Relaxed crystal structures

LiSbO2 (C2/c), relaxed in optB86b-vdW:
{"group": "C2/c", "cell": {"a": 6.991, "b": 8.574, "c": 5.315, "beta": 130.2}, "sites": [["Li", "4e", 0, 0.0491, 0.25], ["Sb", "4e", 0, 0.6086, 0.25], ["O", "8f", 0.2318, 0.462, 0.2643]]}

CdSb2O6 (P-31m), relaxed in optB86b-vdW:
{"group": "P-31m", "cell": {"a": 5.309, "c": 4.81}, "sites": [["Cd", "1a", 0, 0, 0], ["Sb", "2d", "1/3", "2/3", 0.5], ["O", "6k", 0.3656, 0, 0.2723]]}

GaSbO4 (P-421m), relaxed in optB86b-vdW:
{"group": "P-42_1m", "cell": {"a": 4.642, "c": 6.158}, "sites": [["Ga", "2c", 0, 0.5, 0.1189], ["Sb", "2c", 0, 0.5, 0.6331], ["O", "4e", 0.3032, 0.8032, 0.1255], ["O", "4e", 0.3079, 0.8079, 0.6231]]}

HgSb2O6 (P-31m), relaxed in optB86b-vdW:
{"group": "P-31m", "cell": {"a": 5.348, "c": 4.899}, "sites": [["Hg", "1a", 0, 0, 0], ["Sb", "2d", "1/3", "2/3", 0.5], ["O", "6k", 0.3715, 0, 0.2754]]}

LiSbTeO6 (R3), relaxed in optB86b-vdW:
{"group": "R3", "cell": {"a": 5.092, "c": 13.48}, "sites": [["Li", "3a", 0, 0, 0.285], ["Te", "3a", 0, 0, -0.0056], ["Sb", "3a", 0, 0, 0.4951], ["O", "9b", 0.0405, 0.3421, 0.0688], ["O", "9b", 0.9792, 0.679, 0.9078]]}

LiSbTeO6 (P312), relaxed in optB86b-vdW:
{"group": "P312", "cell": {"a": 5.298, "c": 4.793}, "sites": [["Li", "1b", 0, 0, 0.5], ["Sb", "1d", "1/3", "2/3", 0.5], ["Te", "1f", "2/3", "1/3", 0.5], ["O", "6l", 0.3604, 0.0084, 0.2826]]}

InSbO4 (P-421m), relaxed in optB86b-vdW:
{"group": "P-42_1m", "cell": {"a": 4.793, "c": 6.52}, "sites": [["In", "2c", 0, 0.5, 0.1218], ["Sb", "2c", 0, 0.5, 0.6229], ["O", "4e", 0.3112, 0.8112, 0.146], ["O", "4e", 0.3015, 0.8015, 0.6095]]}

InSbO4 (P21/c), relaxed in optB86b-vdW:
{"group": "P2_1/c", "cell": {"a": 6.517, "b": 4.833, "c": 5.74, "beta": 124.03}, "sites": [["In", "2a", 0, 0, 0], ["Sb", "2b", 0.5, 0, 0], ["O", "4e", 0.1701, 0.3276, 0.3031], ["O", "4e", 0.6396, 0.2849, 0.3132]]}

AlSbO4 (Cmmm), relaxed in optB86b-vdW:
{"group": "Cmmm", "cell": {"a": 6.322, "b": 6.493, "c": 3.045}, "sites": [["Al", "2a", 0, 0, 0], ["Sb", "2c", 0.5, 0, 0.5], ["O", "4i", 0, 0.2975, 0], ["O", "4h", 0.1883, 0, 0.5]]}

GaSbO4 (Cmmm), relaxed in optB86b-vdW:
{"group": "Cmmm", "cell": {"a": 6.425, "b": 6.667, "c": 3.097}, "sites": [["Ga", "2a", 0, 0, 0], ["Sb", "2c", 0.5, 0, 0.5], ["O", "4i", 0, 0.3048, 0], ["O", "4h", 0.1926, 0, 0.5]]}

InSbO4 (P2/c), relaxed in optB86b-vdW:
{"group": "P2/c", "cell": {"a": 4.841, "b": 5.801, "c": 5.268, "beta": 93.05}, "sites": [["In", "2f", 0.5, 0.672, 0.25], ["Sb", "2e", 0, 0.1628, 0.25], ["O", "4g", 0.2205, 0.9021, 0.4382], ["O", "4g", 0.258, 0.3849, 0.4063]]}

LiSbTeO6 (P312), relaxed in optB86b-vdW:
{"group": "P312", "cell": {"a": 5.216, "c": 4.715}, "sites": [["Li", "1a", 0, 0, 0], ["Sb", "1d", "1/3", "2/3", 0.5], ["Te", "1f", "2/3", "1/3", 0.5], ["O", "6l", 0.3669, 0.008, 0.2697]]}

InSbO4 (I41md), relaxed in optB86b-vdW:
{"group": "I4_1md", "cell": {"a": 6.791, "c": 6.526}, "sites": [["In", "4a", 0, 0, 0], ["Sb", "4a", 0, 0, 0.5139], ["O", "8b", 0, 0.3074, 0.987], ["O", "8b", 0, 0.3078, 0.5223]]}

InSbO4 (P21212), relaxed in optB86b-vdW:
{"group": "P2_12_12", "cell": {"a": 5.239, "b": 4.768, "c": 5.89}, "sites": [["In", "2a", 0, 0, 0.93], ["Sb", "2b", 0, 0.5, 0.41], ["O", "4c", 0.1678, 0.2811, 0.1626], ["O", "4c", 0.32, 0.7495, 0.3668]]}
